Relaxed structures from a DFT study of these cases:
- solid Zr(C8H14NO2)2(OiPr)2 (C8H14NO2 has SMILES CCN(CC)C(=O)C=C(C)[O-]); molecular crystal, 4 formula units per primitive cell
- gaseous Zr(C8H14NO2)2(OiPr)2 (C8H14NO2 has SMILES CCN(CC)C(=O)C=C(C)[O-]); 4 formula units per primitive cell

They can include metastable forms, forms that only their symmetry keeps from distorting, and reference structures, such as a clean host or a free molecule. Many lattices were held, and may come from another functional.

The crystal (ZrC22H42N2O6), relaxed in rev-vdW-DF2 with the lattice free:
{"group": "P2_1/c", "cell": {"a": 9.301, "b": 15.772, "c": 17.709, "beta": 91.23}, "sites": [["C", "4e", 0.0327, 0.1663, 0.906], ["C", "4e", 0.0814, 0.6856, 0.2999], ["C", "4e", 0.0832, 0.0294, 0.5886], ["C", "4e", 0.0936, 0.1779, 0.4033], ["C", "4e", 0.0938, 0.6763, 0.3857], ["C", "4e", 0.097, 0.1039, 0.7149], ["C", "4e", 0.1534, 0.232, 0.9046], ["C", "4e", 0.1652, 0.0926, 0.6381], ["C", "4e", 0.198, 0.0165, 0.1976], ["C", "4e", 0.2699, 0.5272, 0.4898], ["C", "4e", 0.2762, 0.0991, 0.1873], ["C", "4e", 0.2846, 0.5678, 0.4121], ["C", "4e", 0.3087, 0.6937, 0.9179], ["C", "4e", 0.3385, 0.6347, 0.1314], ["C", "4e", 0.3415, 0.7178, 0.4255], ["C", "4e", 0.3629, 0.131, 0.2449], ["C", "4e", 0.368, 0.5386, 0.9188], ["C", "4e", 0.4097, 0.6301, 0.9298], ["C", "4e", 0.4264, 0.6732, 0.7006], ["C", "4e", 0.429, 0.2135, 0.2429], ["C", "4e", 0.4677, 0.694, 0.1272], ["C", "4e", 0.4716, 0.1048, 0.8277], ["H", "4e", 0.0175, 0.6214, 0.7917], ["H", "4e", 0.0247, 0.6243, 0.4051], ["H", "4e", 0.0252, 0.5543, 0.9247], ["H", "4e", 0.0269, 0.1672, 0.352], ["H", "4e", 0.0278, 0.1667, 0.4535], ["H", "4e", 0.0308, 0.1989, 0.2172], ["H", "4e", 0.034, 0.6765, 0.5441], ["H", "4e", 0.0367, 0.6714, 0.645], ["H", "4e", 0.0545, 0.7339, 0.4136], ["H", "4e", 0.0721, 0.5323, 0.1169], ["H", "4e", 0.077, 0.1016, 0.9088], ["H", "4e", 0.0813, 0.0289, 0.1976], ["H", "4e", 0.1039, 0.0447, 0.7481], ["H", "4e", 0.1165, 0.6273, 0.2713], ["H", "4e", 0.1383, 0.0197, 0.5349], ["H", "4e", 0.1494, 0.7381, 0.2803], ["H", "4e", 0.1525, 0.1544, 0.7469], ["H", "4e", 0.1584, 0.5315, 0.5094], ["H", "4e", 0.1815, 0.131, 0.4041], ["H", "4e", 0.2001, 0.6744, 0.9014], ["H", "4e", 0.2162, 0.5346, 0.3698], ["H", "4e", 0.2169, 0.222, 0.8529], ["H", "4e", 0.2176, 0.5261, 0.6496], ["H", "4e", 0.2284, 0.5154, 0.7508], ["H", "4e", 0.2393, 0.6708, 0.1416], ["H", "4e", 0.2556, 0.531, 0.8995], ["H", "4e", 0.2772, 0.0693, 0.6471], ["H", "4e", 0.2992, 0.0404, 0.9883], ["H", "4e", 0.3233, 0.6, 0.078], ["H", "4e", 0.327, 0.6752, 0.6654], ["H", "4e", 0.3413, 0.5595, 0.5311], ["H", "4e", 0.353, 0.5883, 0.1776], ["H", "4e", 0.3754, 0.1013, 0.7905], ["H", "4e", 0.3757, 0.0921, 0.2953], ["H", "4e", 0.385, 0.502, 0.9714], ["H", "4e", 0.3963, 0.6607, 0.7593], ["H", "4e", 0.3964, 0.5637, 0.3936], ["H", "4e", 0.434, 0.1594, 0.387], ["H", "4e", 0.4372, 0.1188, 0.8856], ["H", "4e", 0.44, 0.5107, 0.8767], ["H", "4e", 0.4517, 0.7406, 0.0814], ["H", "4e", 0.4759, 0.5423, 0.6725], ["N", "4e", 0.2414, 0.6574, 0.411], ["N", "4e", 0.4911, 0.7421, 0.1973], ["O", "4e", 0.1706, 0.1717, 0.6005], ["O", "4e", 0.2472, 0.2213, 0.9678], ["O", "4e", 0.2511, 0.136, 0.1221], ["O", "4e", 0.4128, 0.2366, 0.686], ["O", "4e", 0.4553, 0.1422, 0.5514], ["O", "4e", 0.4685, 0.6917, 0.4462], ["Zr", "4e", 0.3226, 0.2483, 0.0697]]}

A free molecule (22 C, 42 H, 2 N, 6 O and 1 Zr atoms), relaxed in rev-vdW-DF2:
73
pbc="F F F"
H -0.364 -3.647 -0.699
H 2.535 1.511 1.611
H -3.393 -3.004 0.743
H -2.529 -4.281 -0.178
H -3.778 -3.262 -0.964
H 2.48 3.247 -1.33
H 3.139 3.342 0.337
H 1.742 4.35 -0.16
H 3.611 -0.136 -3.546
H 3.051 -1.796 -3.87
H 1.866 -0.466 -3.724
H 3.342 -3.254 0.383
H 1.668 -3.754 0.729
H 2.835 -4.933 0.063
H 3.178 -2.138 2.758
H 4.317 -0.942 3.427
H 3.629 -0.709 1.795
H -0.469 -0.665 4.978
H -1.595 -1.897 4.355
H -1.579 -0.263 3.637
H -1.528 2.389 2.592
H -2.983 2.781 3.558
H -2.576 3.751 2.109
H -5.412 1.558 0.894
H -4.903 3.254 1.107
H -5.335 2.265 2.536
H -0.524 0.454 -4.55
H 0.45 1.77 -3.836
H -0.269 1.971 -5.465
H -2.494 4.038 -3.16
H -1.453 4.15 -4.611
H -0.724 3.891 -2.994
H 3.655 -1.471 -1.419
H 2.449 -0.166 -1.311
H 2.944 -3.623 -2.08
H 1.293 -4.142 -1.759
H 2.036 -0.644 4.439
H 2.488 0.782 3.512
H 0.709 -2.326 3.449
H -0.404 -1.877 2.133
H -3.371 0.779 2.098
H -2.559 1.905 -4.456
O 0.149 -0.435 -1.49
O -0.509 0.213 1.114
O -2.4 -1.021 -0.703
O 0.137 2.289 -0.555
O -2.825 1.738 0.364
O -1.903 1.53 -2.558
C -0.617 -2.6 -0.845
C 1.556 1.404 1.15
C 0.391 -1.678 -1.278
C 0.655 0.393 1.621
C -1.936 -2.231 -0.62
C 1.239 2.291 0.13
N 1.674 -2.095 -1.491
N 1.006 -0.43 2.653
C -2.955 -3.271 -0.233
C 2.221 3.364 -0.265
C 2.813 -0.864 -3.333
C 2.509 -3.882 0.031
C 3.411 -1.064 2.814
C -0.948 -1.054 4.066
C -2.571 2.735 2.537
C -4.852 2.245 1.545
C -0.431 1.547 -4.461
C -1.584 3.649 -3.638
C 2.699 -1.103 -1.829
C 2.097 -3.489 -1.388
C 2.242 -0.285 3.417
C 0.092 -1.508 3.042
C -3.396 1.799 1.654
C -1.684 2.134 -3.813
Zr -1.461 0.888 -0.766

A free molecule (22 C, 42 H, 2 N, 6 O and 1 Zr atoms), relaxed in rev-vdW-DF2:
73
pbc="F F F"
H 2.585 0.126 2.281
H -0.532 -2.032 -2.737
H 2.526 3.405 1.325
H 3.247 2.325 2.566
H 1.891 3.426 2.977
H -3.498 -2.503 -1.11
H -2.703 -2.83 -2.687
H -3.931 -1.532 -2.524
H -1.571 -4.229 2.205
H -0.331 -3.8 3.409
H -1.501 -2.57 2.858
H 3.072 -3.295 0.55
H 3.552 -1.599 0.81
H 4.303 -2.9 1.777
H 3.217 -2.542 -1.946
H 2.606 -3.512 -3.31
H 1.531 -3.119 -1.938
H 2.884 1.43 -3.976
H 3.523 2.417 -2.638
H 1.762 2.327 -2.916
H -0.233 5.048 -0.336
H -0.004 5.426 -2.071
H 0.566 3.864 -1.401
H -2.595 2.883 -3.235
H -0.841 2.576 -3.135
H -1.443 4.114 -3.832
H -2.171 1.54 4.293
H -1.814 -0.113 3.724
H -3.174 0.171 4.856
H -4.837 -0.342 1.461
H -4.791 -0.976 3.135
H -3.402 -1.232 2.031
H 0.635 -3.879 1.057
H -0.534 -2.635 0.549
H 2.089 -3.374 2.869
H 2.575 -1.707 3.159
H 2.71 -1.079 -3.934
H 1.045 -1.652 -3.962
H 3.553 -0.008 -1.986
H 2.408 0.896 -0.965
H -2.369 4.758 -1.599
H -4.362 1.489 3.093
O -0.546 -0.425 1.237
O 0.1 0.839 -1.138
O 0.163 2.216 1.386
O -2.467 -0.078 -0.874
O -1.873 2.996 -0.689
O -2.838 1.377 1.735
C 1.587 0.382 1.935
C -0.746 -1.162 -2.122
C 0.646 -0.661 1.646
C 0.29 -0.208 -1.854
C 1.287 1.732 1.819
C -2.045 -1.028 -1.651
N 0.992 -1.973 1.807
N 1.544 -0.38 -2.369
C 2.312 2.769 2.199
C -3.093 -2.044 -2.026
C -0.893 -3.428 2.538
C 3.364 -2.559 1.314
C 2.338 -2.733 -2.58
C 2.698 1.752 -2.939
C -0.231 4.624 -1.351
C -1.617 3.354 -3.054
C -2.625 0.583 3.995
C -4.189 -0.522 2.331
C 0.043 -3.015 1.404
C 2.267 -2.408 2.369
C 1.895 -1.455 -3.293
C 2.605 0.557 -1.992
C -1.581 3.978 -1.658
C -3.553 0.788 2.798
Zr -1.477 1.371 0.328
